Relaxed structures from a DFT study of the aqueous cleavage of the Si-N bond of Si(NH2)3-NHSi(OH)3 (a cluster model of silicon nitride) by HF; 3 further explicit waters

They can include metastable forms and fragments. Learned potentials proposed many of the starting structures.

The reactants' complex (1 F, 17 H, 4 N, 6 O and 2 Si atoms, singlet), relaxed in B3LYP-D4 in a continuum of water:
30
pbc="F F F"
N 1.396 1.779 1.307
Si 0.96 1.302 -0.272
N 1.333 2.459 -1.451
N -0.874 1.284 -0.33
N 1.443 -0.305 -0.591
Si 1.348 -1.792 0.275
O 2.823 -2.471 0.514
O 0.641 -1.502 1.717
O 0.566 -2.937 -0.598
F -1.766 -0.62 1.417
O -1.712 -0.163 -2.643
O -2.045 -2.101 -0.712
O -0.906 1.303 3.142
H 1.485 2.774 1.509
H 2.123 1.254 1.791
H 2.275 2.839 -1.521
H 0.865 2.468 -2.356
H -1.277 0.616 0.373
H -1.295 2.204 -0.155
H 1.781 -0.419 -1.55
H 3.538 -1.903 0.837
H -0.307 -1.185 1.692
H -0.398 -2.762 -0.73
H -2.073 -1.577 0.136
H -2.554 0.073 -3.061
H -1.221 0.944 -1.255
H -1.925 -0.918 -2.043
H -2.778 -2.734 -0.669
H -0.11 1.505 2.604
H -1.336 0.587 2.624

The products' complex (1 F, 17 H, 4 N, 6 O and 2 Si atoms, singlet), relaxed in B3LYP-D4 in a continuum of water:
30
pbc="F F F"
N 0.243 -1.658 -1.2
Si -1.382 -0.667 -0.737
N -3.163 0.161 -0.432
N -1.744 -1.832 0.466
N 2.065 -1.402 1.199
Si 2.204 0.279 1.544
O 0.723 0.938 1.69
O 3.104 0.948 0.346
O 2.932 0.633 2.982
F -1.909 -0.948 -2.285
O -0.602 0.725 -0.525
O 1.579 1.304 -1.856
O -1.64 3.154 -0.591
H 0.716 -1.236 -2.004
H 0.078 -2.64 -1.44
H -3.251 0.547 0.513
H -3.949 -0.482 -0.568
H -2.543 -1.775 1.089
H -1.087 -2.546 0.767
H 1.557 -1.982 1.868
H 0.921 -1.634 -0.411
H 2.631 1.096 -0.517
H 2.911 -1.893 0.907
H -1.97 3.328 0.302
H 0.699 1.109 -1.398
H -3.308 0.946 -1.074
H 1.53 2.235 -2.12
H 3.772 0.197 3.184
H 0.151 0.869 0.851
H -1.268 2.224 -0.549

An intermediate (1 F, 17 H, 4 N, 6 O and 2 Si atoms, singlet), relaxed in B3LYP-D4 in a continuum of water:
30
pbc="F F F"
N 2.31 -1.071 0.41
Si 1.279 0.311 0.062
N 1.337 1.809 0.979
N -0.002 -0.392 1.456
N 0.049 0.13 -1.167
Si -1.36 -0.799 -1.422
O -1.238 -2.235 -0.63
O -2.761 -0.105 -0.938
O -1.609 -0.995 -3.043
F 2.398 0.94 -1.083
O -0.824 3.402 0.295
O -2.404 1.429 1.253
O 1.232 -3.264 -0.9
H 3.275 -0.973 0.094
H 2.321 -1.432 1.363
H 1.161 1.778 1.983
H 2.164 2.38 0.812
H 0.437 -0.47 2.378
H -0.359 -1.325 1.223
H 0.304 0.661 -2.001
H -0.374 -2.717 -0.734
H -2.719 0.465 -0.128
H -0.925 -1.461 -3.547
H -1.927 2.236 0.924
H -0.004 2.851 0.476
H -0.825 0.217 1.572
H -0.9 3.432 -0.671
H -3.154 1.747 1.777
H 1.433 -4.048 -0.366
H 1.685 -2.499 -0.431

An intermediate (1 F, 17 H, 4 N, 6 O and 2 Si atoms, singlet), relaxed in B3LYP-D4 in a continuum of water:
30
pbc="F F F"
N 0.755 -1.876 1.745
Si 1.533 -1.544 0.232
N -0.203 -1.756 -0.694
N 2.267 -2.559 -0.923
N 1.389 0.288 -0.187
Si 0.108 1.26 0.741
O 0.468 2.83 0.514
O -1.282 0.729 0.218
O 0.488 0.949 2.308
F 3.01 -1.211 1.003
O -2.831 -0.789 1.801
O -0.746 3.993 -1.585
O -2.37 1.834 -1.915
H -0.138 -2.363 1.788
H 1.352 -2.172 2.515
H -0.643 -2.659 -0.495
H -0.121 -1.692 -1.713
H 3.252 -2.799 -0.868
H 1.777 -3.072 -1.648
H 2.311 0.711 -0.028
H 0.056 3.296 -0.265
H -0.861 -1.007 -0.404
H 0.53 -0.025 2.457
H 1.218 0.408 -1.194
H -2.244 -0.215 1.235
H -2.214 -1.299 2.346
H -0.17 4.077 -2.36
H -1.385 3.267 -1.811
H -2.005 1.382 -1.094
H -3.302 2.013 -1.719

An intermediate (1 F, 17 H, 4 N, 6 O and 2 Si atoms, singlet), relaxed in B3LYP-D4 in a continuum of water:
30
pbc="F F F"
N 1.921 -0.724 0.242
Si 1.009 -1.673 -0.908
N 0.746 -1.136 -2.517
N 0.078 -3.043 -0.272
N -0.665 -0.464 -0.388
Si -1.282 -0.47 1.288
O -0.225 0.395 2.181
O -1.3 -2.018 1.759
O -2.79 0.147 1.338
F 2.37 -2.601 -1.351
O -2.616 2.773 0.693
O 0.122 2.844 1.113
O 1.95 1.926 -0.647
H 0.798 2.591 0.424
H 1.479 -0.421 1.11
H 0.075 -0.436 -2.814
H 1.388 -1.398 -3.258
H -0.746 -3.266 -0.836
H 0.628 -3.901 -0.211
H -1.417 -0.738 -1.031
H -0.072 1.342 1.921
H -0.741 -2.581 1.11
H -2.851 1.116 1.118
H -1.642 2.916 0.755
H 2.852 -1.081 0.45
H -2.839 2.944 -0.235
H 1.669 1.931 -1.574
H 0.506 3.581 1.612
H 2.005 0.957 -0.397
H -0.412 0.489 -0.673
